Relaxed point defects in NaAlSi3O8 (P-1)

Each is one defect in a periodic cell, named by the atoms that it adds and removes. Nearby atoms may have rearranged, and its site needn't be the most stable one. Unless it was free, the lattice is the bulk crystal's, which may come from another functional.

One O vacancy (Al8Na8O63Si24), relaxed in r2SCAN:
103
Lattice="8.5291 -7.2998 0.0039 9.4807 3.7597 -6.3359 -8.2751 -3.9658 18.9829" pbc="T T T"
Al 10.799 1.892 -5.212
O 11.14 0.413 -4.358
O 15.404 -4.493 -4.269
O 14.465 -2.076 -3.731
Si 14.149 -3.692 -3.612
Si 11.044 0.148 -2.781
O 10.636 -1.441 -2.585
O 14.07 -3.978 -2.035
O 5.266 0.477 -2.009
O 10.294 -3.848 -1.738
Na 7.122 -1.009 -1.624
Si 10.438 -2.321 -1.219
Si 10.368 -5.332 -1.076
Al 5.882 1.869 -1.14
O 7.592 1.536 -0.876
O 8.918 -5.964 -0.816
O 4.649 -2.159 -0.433
O 9.152 -1.832 -0.405
O 11.801 -2.161 -0.34
O 11.101 -5.192 0.362
O 6.571 -5.476 0.523
O 13.755 -5.377 0.488
O 6.755 -1.268 0.783
Si 5.324 -1.955 1.025
Al 8.414 -1.669 1.172
Si 5.249 -4.951 1.254
Si 12.418 -4.992 1.279
O 5.403 -3.414 1.741
Na 8.465 -6.347 1.773
O 4.432 -1.006 1.953
O 1.862 -0.473 2.045
O 8.497 -3.049 2.196
O 12.188 -5.894 2.624
Si 3.283 -0.196 2.754
O 8.146 -4.985 3.827
Si 8.465 -3.348 3.772
O 0.344 -2.715 4.161
O 2.94 -3.375 4.345
O 3.331 -0.549 4.311
O 9.925 -3.141 4.446
O 8.102 -7.509 4.473
O 6.826 -0.439 4.48
Na 4.651 -5.038 4.814
Si 8.08 -6.004 5.098
Si 6.903 -1.971 5.083
Al 3.693 -2.02 5.155
Si -0.4 -1.693 5.155
O 5.385 -2.513 5.309
O 6.738 -5.718 5.91
O 9.424 -5.787 5.976
O 0.411 -1.605 6.559
O 3.069 -1.918 6.795
O 4.452 -5.184 7.282
Si 10.221 -5.706 7.385
Si 2.973 -5.768 7.481
Al 6.129 -5.627 7.535
Si 1.719 -1.43 7.511
Na 5.111 -2.626 7.872
Na -2.177 -2.499 7.864
O 1.8 0.106 8.014
O 2.99 -7.233 8.187
O 6.442 -7.122 8.361
O 2.092 -4.797 8.399
O 6.813 -4.264 8.385
O -0.43 -4.035 8.354
O 1.45 -2.278 8.884
Si 0.983 -3.841 9.095
Si 6.42 -7.416 9.936
O -2.452 -1.722 10.045
O 5.211 -6.58 10.633
O 7.813 -7.118 10.679
O 0.967 -4.092 10.682
O 4.399 -4.063 10.79
Na 2.477 -8.442 11.002
Na 1.141 -1.337 11.068
Si 4.504 -2.537 11.338
Si -2.677 -2.667 11.361
Si 4.411 -5.511 11.53
Al 1.241 -5.567 11.576
O 2.919 -6.062 11.764
O -4.04 -2.244 12.085
O 3.202 -2.092 12.156
O -1.403 -2.39 12.327
O -1.962 -5.555 12.945
O 5.13 -5.33 12.974
O 0.683 -5.517 13.234
O 2.201 -8.862 13.434
O 0.826 -1.739 13.493
Al 3.868 -9.356 13.709
Si -0.673 -2.243 13.764
Si -0.719 -5.22 13.943
Na 2.679 -6.414 14.241
O -0.763 -3.693 14.494
O 4.524 -7.967 14.556
O -4.357 -3.49 14.634
O -0.053 -8.527 14.755
O -0.942 -6.114 15.294
Si -1.274 -7.722 15.463
Si -4.398 -3.779 16.208
O -4.765 -5.382 16.337
O -5.6 -2.945 16.911
O -1.302 -8.023 17.033
Al -1.033 -9.503 17.896
